Relaxed structures from a DFT study of the etch step (*O)2Si(OH)2 + H2O(g) + NH3(g) → (*O)Si(OH)3 + *OH + NH3(g) (H2O breaking the Si-O back bond, with NH3 as the proton's relay) on α-quartz SiO2(0001) with 9.7 geminal silanols per nm²

They can include metastable forms, forms that only their symmetry keeps from distorting, and reference structures, such as a clean host or a free molecule. Many lattices were held, and may come from another functional. Learned potentials proposed many of the starting structures, and made any amorphous part.

A slab (30 H, 85 O and 35 Si atoms), relaxed in r2SCAN+rVV10 with the first 56 atoms held:
150
Lattice="12.8783 0 0 -6.4392 11.153 0 0 0 27.5" pbc="T T F"
O 4.898 0.035 6
H 0.004 0.703 6.009
O 0.299 1.628 6
H 8.283 2.296 6.009
O 8.578 3.222 6
H 3.683 3.89 6.009
O 3.978 4.815 6
H -0.916 5.483 6.009
O -0.621 6.408 6
H 7.363 7.076 6.009
O 7.658 8.001 6
H 2.764 8.669 6.009
O 3.058 9.595 6
H -1.836 10.263 6.009
H 6.634 0.006 6.192
H 2.035 1.599 6.192
H 10.314 3.192 6.192
H 5.714 4.786 6.192
H 1.115 6.379 6.192
H -3.484 7.972 6.192
H 4.794 9.565 6.192
O 7.541 0.274 6.441
O 2.942 1.867 6.441
O -1.658 3.46 6.441
O 6.621 5.054 6.441
O 2.022 6.647 6.441
O -2.578 8.24 6.441
O 5.701 9.833 6.441
Si 4.106 0.968 7.098
Si -0.493 2.562 7.098
Si 7.786 4.155 7.098
Si 3.186 5.748 7.098
Si -1.413 7.342 7.098
Si 6.866 8.935 7.098
Si 2.267 10.528 7.098
O 9.677 0.514 7.697
O 5.077 2.107 7.697
O 0.478 3.7 7.697
O 8.757 5.293 7.697
O 4.157 6.887 7.697
O -0.442 8.48 7.697
O -5.042 10.073 7.697
O -0.869 1.538 8.291
O 7.41 3.131 8.291
O 2.81 4.724 8.291
O -1.789 6.317 8.291
O 6.49 7.911 8.291
O 1.891 9.504 8.291
O -2.709 11.097 8.291
Si 10.744 0.739 8.89
Si 6.144 2.333 8.89
Si 1.545 3.926 8.89
Si -3.054 5.519 8.89
Si 5.224 7.113 8.89
Si 0.625 8.706 8.89
Si -3.974 10.299 8.89
O 6.631 0.91 9.469
O 2.043 2.523 9.518
O 10.301 4.102 9.488
O 5.702 5.696 9.492
O 1.114 7.291 9.481
O -3.496 8.882 9.488
O 4.781 10.467 9.471
O 10.058 1.576 10.091
O 5.475 3.16 10.106
O 0.85 4.769 10.085
O 9.148 6.363 10.101
O 4.492 7.933 10.069
O -0.058 9.54 10.096
O -4.647 11.14 10.094
Si 1.744 1.475 10.717
Si 10.016 3.069 10.699
Si 5.422 4.66 10.701
Si 0.831 6.261 10.693
Si -3.778 7.858 10.707
Si 4.432 9.429 10.66
Si -0.103 11.041 10.684
O 4.87 0.119 11.317
O 0.271 1.698 11.336
O 2.96 9.684 11.271
O 8.56 3.296 11.36
O 3.96 4.846 11.362
O -0.62 6.51 11.36
O 7.655 8.109 11.386
O 7.432 0.136 11.846
O -1.733 3.3 11.833
O 6.553 4.901 11.83
O 1.968 6.475 11.823
O -2.641 8.108 11.839
O 5.51 9.609 11.837
O 2.855 1.657 11.888
Si 2.327 10.607 12.442
Si 4.164 0.947 12.508
Si -0.43 2.605 12.476
Si 7.85 4.21 12.49
Si 3.261 5.778 12.487
Si -1.324 7.43 12.487
Si 6.858 9.016 12.474
O 9.841 0.552 12.924
H -4.182 10.26 12.9
O 0.633 3.708 12.981
O 8.904 5.306 13.026
O 4.341 6.857 12.993
O -0.276 8.53 13.031
O -5.147 10.284 12.956
O 5.183 2.009 13.148
O 1.955 9.731 13.748
O -2.72 11.036 13.658
O -0.856 1.751 13.779
O 7.394 3.334 13.765
O 2.814 4.926 13.788
O -1.763 6.559 13.775
O 6.481 8.154 13.787
Si 10.747 0.864 14.243
Si 6.191 2.43 14.348
Si 1.546 4.05 14.275
Si -3.038 5.704 14.289
Si 5.254 7.228 14.284
Si 0.739 8.809 14.273
O 1.496 7.504 14.861
O 4.979 10.732 14.937
O 7.013 1.211 15.032
O 2.253 2.79 15.004
O 6.038 5.994 14.981
H -5.405 10.919 14.979
O -2.336 4.461 15.052
H 1.054 6.661 15.102
H 4.551 9.877 15.132
O 9.841 1.803 15.234
H 10.158 3.565 15.166
H 5.642 5.127 15.204
Si -3.16 10.81 15.215
H 6.595 0.377 15.319
H 8.887 1.59 15.256
H 1.791 1.974 15.268
H -0.326 4.79 15.271
O 0.634 4.963 15.285
H 8.013 6.533 15.267
O 8.972 6.702 15.255
H 3.353 7.864 15.257
O 4.305 8.077 15.308
O 5.33 3.375 15.372
O -0.054 9.658 15.416
O 1.753 0.129 15.523
H 4.394 3.126 15.451
H -3.347 8.473 15.473
O -2.813 9.279 15.621
H -0.963 9.364 15.617
O 4.271 0.632 16.058
H 4.204 0.655 17.015

A slab (30 H, 85 O and 35 Si atoms), relaxed in r2SCAN+rVV10 with the first 56 atoms held:
150
Lattice="12.8783 0 0 -6.4392 11.153 0 0 0 27.5" pbc="T T F"
O 4.898 0.035 6
H 0.004 0.703 6.009
O 0.299 1.628 6
H 8.283 2.296 6.009
O 8.578 3.221 6
H 3.683 3.89 6.009
O 3.978 4.815 6
H -0.916 5.483 6.009
O -0.621 6.408 6
H 7.363 7.076 6.009
O 7.658 8.001 6
H 2.764 8.669 6.009
O 3.058 9.595 6
H -1.836 10.263 6.009
H 6.634 0.006 6.192
H 2.035 1.599 6.192
H 10.314 3.192 6.192
H 5.714 4.786 6.192
H 1.115 6.379 6.192
H -3.484 7.972 6.192
H 4.794 9.565 6.192
O 7.541 0.274 6.441
O 2.942 1.867 6.441
O -1.658 3.46 6.441
O 6.621 5.053 6.441
O 2.022 6.647 6.441
O -2.578 8.24 6.441
O 5.701 9.833 6.441
Si 4.106 0.968 7.098
Si -0.493 2.562 7.098
Si 7.786 4.155 7.098
Si 3.187 5.748 7.098
Si -1.413 7.341 7.098
Si 6.866 8.935 7.098
Si 2.267 10.528 7.098
O 9.677 0.513 7.697
O 5.077 2.107 7.697
O 0.478 3.7 7.697
O 8.757 5.293 7.697
O 4.157 6.887 7.697
O -0.442 8.48 7.697
O -5.042 10.073 7.697
O -0.869 1.538 8.291
O 7.41 3.131 8.291
O 2.81 4.724 8.291
O -1.789 6.317 8.291
O 6.49 7.911 8.291
O 1.891 9.504 8.291
O -2.709 11.097 8.291
Si 10.744 0.739 8.89
Si 6.144 2.333 8.89
Si 1.545 3.926 8.89
Si -3.054 5.519 8.89
Si 5.225 7.113 8.89
Si 0.625 8.706 8.89
Si -3.974 10.299 8.89
O 6.669 0.912 9.441
O 2.023 2.518 9.529
O 10.295 4.116 9.524
O 5.68 5.684 9.477
O 1.076 7.279 9.483
O -3.47 8.881 9.453
O 4.796 10.486 9.51
O 10.037 1.577 10.076
O 5.462 3.154 10.093
O 0.835 4.753 10.081
O 9.128 6.388 10.085
O 4.561 7.955 10.1
O -0.065 9.536 10.084
O -4.644 11.128 10.107
Si -0.101 11.043 10.644
Si 1.739 1.464 10.728
Si 9.996 3.057 10.711
Si 5.4 4.651 10.687
Si 0.786 6.242 10.686
Si -3.747 7.889 10.694
Si 4.504 9.446 10.714
O 4.864 0.161 11.226
O 3.924 4.824 11.325
O 3.026 9.654 11.34
O 0.267 1.647 11.372
O 8.532 3.273 11.363
O -0.658 6.427 11.383
O 7.731 8.251 11.412
O 7.428 0.097 11.817
O 6.537 4.918 11.808
O 1.927 6.47 11.804
O -2.592 8.115 11.797
O 2.84 1.655 11.907
O -1.758 3.235 11.861
O 5.603 9.672 11.885
Si 4.243 1.04 12.425
Si 3.219 5.76 12.44
Si -0.458 2.538 12.511
Si 7.838 4.235 12.466
Si -1.337 7.397 12.489
Si 2.307 10.583 12.451
Si 6.899 8.998 12.578
O 5.273 2.228 12.844
O 9.781 0.566 12.931
O 8.932 5.321 12.946
O 4.292 6.834 12.942
O 0.597 3.642 13.026
O -0.234 8.46 12.987
O -5.141 10.084 13.458
O 4.118 0.09 13.726
O 6.471 7.925 13.701
O -0.885 1.657 13.806
O 7.39 3.437 13.801
O 2.77 4.942 13.759
O -1.829 6.604 13.811
O 1.912 9.742 13.776
Si 6.144 2.48 14.195
Si 10.658 0.861 14.261
Si 1.515 4.075 14.282
Si -3.024 5.606 14.251
Si 5.187 7.135 14.259
Si 0.667 8.837 14.278
H 3.495 0.354 14.428
O 6.91 1.213 14.852
O -2.208 4.349 14.861
O 5.872 5.886 15.019
O 1.41 7.596 15.007
H 4.279 9.807 15.019
Si -4.748 9.909 15.041
O 4.71 10.69 15.043
H 6.495 0.351 15.061
H 1.917 1.963 15.14
O 2.271 2.868 15.053
H 10.242 3.494 15.096
H 8.825 1.675 15.236
O 9.785 1.854 15.227
H 4.213 3.115 15.188
H -0.361 4.808 15.233
H 5.462 5.018 15.202
H 0.985 6.731 15.19
H 3.296 7.84 15.219
O 4.247 8.069 15.223
H -1.221 9.631 15.16
O 5.175 3.263 15.26
O 0.597 5.004 15.264
H 7.953 6.196 15.318
O -3.441 8.989 15.286
O -0.263 9.727 15.289
O 8.915 6.341 15.37
H -3.608 8.031 15.43
O 2.162 0.297 15.49
H 6.103 9.913 15.902
O 6.954 9.459 16.045
H 2.353 0.343 16.435
